Relaxed surfaces of Ca2Ir2Si (C2/c)

Miller indices refer to the conventional cell with roughly a = 9.6 Å, b = 5.8 Å, c = 7.3 Å, beta = 102.2°. A slab's termination, or an adsorbate's site, needn't be the most stable one. Unless it was free, the lattice is the bulk crystal's, which may come from another functional.

A (11-1) slab (8 Ca, 8 Ir and 4 Si atoms), relaxed in r2SCAN:
20
Lattice="5.6462 0 0 1.5136 8.3611 0 0 0 22.5085" pbc="T T F"
Ca 2.839 5.163 7.502
Si 1.508 0.007 7.958
Ca 4.409 1.279 8.096
Ir 1.779 2.276 8.244
Ir 4.583 7.027 9.056
Ir 1.509 7.011 9.174
Ca 5.724 4.307 9.648
Ir 2.984 3.443 10.111
Si 3.11 5.798 10.453
Ca 1.432 0.869 10.762
Ca 5.728 7.492 11.747
Si 4.05 2.563 12.056
Ir 4.175 4.918 12.398
Ca 1.435 4.055 12.861
Ir 5.651 1.35 13.335
Ir 2.577 1.334 13.452
Ir 5.381 6.086 14.264
Ca 2.751 7.083 14.413
Si 5.652 8.354 14.551
Ca 4.32 3.198 15.007

A (11-1) slab with C added as an adsorbate (1 C, 16 Ca, 16 Ir and 8 Si atoms), relaxed in r2SCAN with the first 20 atoms held:
41
Lattice="-4.1326 8.3611 0 -7.1598 -8.3611 0 0 0 22.5085" pbc="T T F"
Ca -4.32 -3.198 6.252
Ca -2.807 5.163 6.252
Si -9.785 0.007 6.708
Si -4.138 0.007 6.708
Ca -6.884 1.279 6.846
Ca -1.237 1.279 6.846
Ir -5.381 -6.086 6.994
Ir -3.867 2.276 6.994
Ir -8.223 -1.334 7.806
Ir -2.577 -1.334 7.806
Ir -5.651 -1.35 7.924
Ir -4.137 7.011 7.924
Ca -7.082 -4.055 8.398
Ca -5.568 4.307 8.398
Ir -8.308 3.443 8.861
Ir -2.662 3.443 8.861
Si -9.696 -2.563 9.203
Si -4.05 -2.563 9.203
Ca -9.86 0.869 9.512
Ca -4.214 0.869 9.512
Ca -7.039 -0.914 10.489
Ca -1.455 -0.934 10.498
Si -7.189 2.568 10.776
Si -1.643 2.582 10.82
Ir -2.983 -3.454 11.149
Ir -8.631 -3.44 11.145
Ca -5.708 -4.239 11.575
Ca -4.193 4.047 11.665
Ir -5.642 1.345 12.124
Ir -7.26 -7.033 12.16
Ir -3.051 1.314 12.236
Ir -8.586 1.328 12.294
Ir -7.424 -2.292 13.013
Ir -5.921 6.027 13.035
C -5.894 -6.232 13.211
Ca -10.043 -1.281 13.187
Ca -4.384 -1.307 13.194
Si -7.043 -0.067 13.39
Si -1.576 -0.084 13.382
Ca -8.285 -5.034 13.849
Ca -6.951 3.266 13.815

A (11-1) slab with C added as an adsorbate (1 C, 16 Ca, 16 Ir and 8 Si atoms), relaxed in r2SCAN with the first 20 atoms held:
41
Lattice="-4.1326 8.3611 0 -7.1598 -8.3611 0 0 0 22.5085" pbc="T T F"
Ca -4.32 -3.198 6.252
Ca -2.807 5.163 6.252
Si -9.785 0.007 6.708
Si -4.138 0.007 6.708
Ca -6.884 1.279 6.846
Ca -1.237 1.279 6.846
Ir -5.381 -6.086 6.994
Ir -3.867 2.276 6.994
Ir -8.223 -1.334 7.806
Ir -2.577 -1.334 7.806
Ir -5.651 -1.35 7.924
Ir -4.137 7.011 7.924
Ca -7.082 -4.055 8.398
Ca -5.568 4.307 8.398
Ir -8.308 3.443 8.861
Ir -2.662 3.443 8.861
Si -9.696 -2.563 9.203
Si -4.05 -2.563 9.203
Ca -9.86 0.869 9.512
Ca -4.214 0.869 9.512
Ca -1.431 -0.865 10.495
Ca -7.068 -0.826 10.476
Si -7.225 2.57 10.825
Si -1.63 2.604 10.841
Ir -2.952 -3.436 11.125
Ir -8.653 -3.378 11.183
Ca -5.749 -4.351 11.442
Ca -4.242 4.023 11.737
Ir -7.186 -7.041 12.043
Ir -8.749 1.295 12.17
Ir -5.685 1.346 12.151
Ir -3.106 1.344 12.205
Ir -5.917 6.113 13.012
Ir -7.316 -2.386 13.148
Ca -10.125 -1.286 13.17
Ca -4.389 -1.296 13.184
Si -7.196 -0.012 13.294
Si -1.546 0.02 13.316
Ca -7.519 3.407 13.744
Ca -8.284 -5.187 13.814
C -5.976 -3.357 13.813

A (11-1) slab with O added as an adsorbate (16 Ca, 16 Ir, 1 O and 8 Si atoms), relaxed in r2SCAN with the first 20 atoms held:
41
Lattice="-4.1326 8.3611 0 -7.1598 -8.3611 0 0 0 22.5085" pbc="T T F"
Ca -4.32 -3.198 6.252
Ca -2.807 5.163 6.252
Si -9.785 0.007 6.708
Si -4.138 0.007 6.708
Ca -6.884 1.279 6.846
Ca -1.237 1.279 6.846
Ir -5.381 -6.086 6.994
Ir -3.867 2.276 6.994
Ir -8.223 -1.334 7.806
Ir -2.577 -1.334 7.806
Ir -5.651 -1.35 7.924
Ir -4.137 7.011 7.924
Ca -7.082 -4.055 8.398
Ca -5.568 4.307 8.398
Ir -8.308 3.443 8.861
Ir -2.662 3.443 8.861
Si -9.696 -2.563 9.203
Si -4.05 -2.563 9.203
Ca -9.86 0.869 9.512
Ca -4.214 0.869 9.512
Ca -7.082 -0.85 10.501
Ca -1.443 -0.867 10.504
Si -7.222 2.575 10.818
Si -1.666 2.594 10.888
Ir -8.682 -3.429 11.131
Ir -7.011 4.925 11.079
Ca -5.656 -4.198 11.537
Ca -4.17 3.952 11.924
Ir -7.23 -6.995 12.109
Ir -3.124 1.224 12.128
Ir -5.69 1.328 12.094
Ir -8.788 1.367 12.153
Ir -7.529 -2.207 12.981
Ir -5.904 6.102 13.008
Ca -10.104 -1.24 13.178
Si -7.23 0.046 13.269
Si -1.567 0.012 13.325
Ca -4.542 -1.662 13.395
O -5.205 -3.875 13.82
Ca -7.422 3.41 13.779
Ca -7.121 -4.941 14.094

A (11-1) slab (16 Ca, 16 Ir and 8 Si atoms), relaxed in r2SCAN with the first 20 atoms held:
40
Lattice="-4.1326 8.3611 0 -7.1598 -8.3611 0 0 0 22.5085" pbc="T T F"
Ca -4.32 -3.198 6.252
Ca -2.807 5.163 6.252
Si -9.785 0.007 6.708
Si -4.138 0.007 6.708
Ca -6.884 1.279 6.846
Ca -1.237 1.279 6.846
Ir -5.381 -6.086 6.994
Ir -3.867 2.276 6.994
Ir -8.223 -1.334 7.806
Ir -2.577 -1.334 7.806
Ir -5.651 -1.35 7.924
Ir -4.137 7.011 7.924
Ca -7.082 -4.055 8.398
Ca -5.568 4.307 8.398
Ir -8.308 3.443 8.861
Ir -2.662 3.443 8.861
Si -9.696 -2.563 9.203
Si -4.05 -2.563 9.203
Ca -9.86 0.869 9.512
Ca -4.214 0.869 9.512
Ca -7.077 -0.87 10.498
Ca -1.431 -0.868 10.498
Si -7.241 2.566 10.806
Si -1.595 2.566 10.806
Ir -8.632 -3.439 11.149
Ir -2.986 -3.439 11.149
Ca -5.724 -4.306 11.611
Ca -4.211 4.055 11.61
Ir -7.155 -7.01 12.086
Ir -5.642 1.351 12.087
Ir -8.716 1.334 12.2
Ir -3.07 1.334 12.201
Ir -7.426 -2.276 13.016
Ir -5.912 6.087 13.015
Ca -10.056 -1.278 13.168
Ca -4.41 -1.278 13.169
Si -7.156 -0.006 13.301
Si -1.509 -0.005 13.302
Ca -8.488 -5.161 13.758
Ca -6.974 3.198 13.757
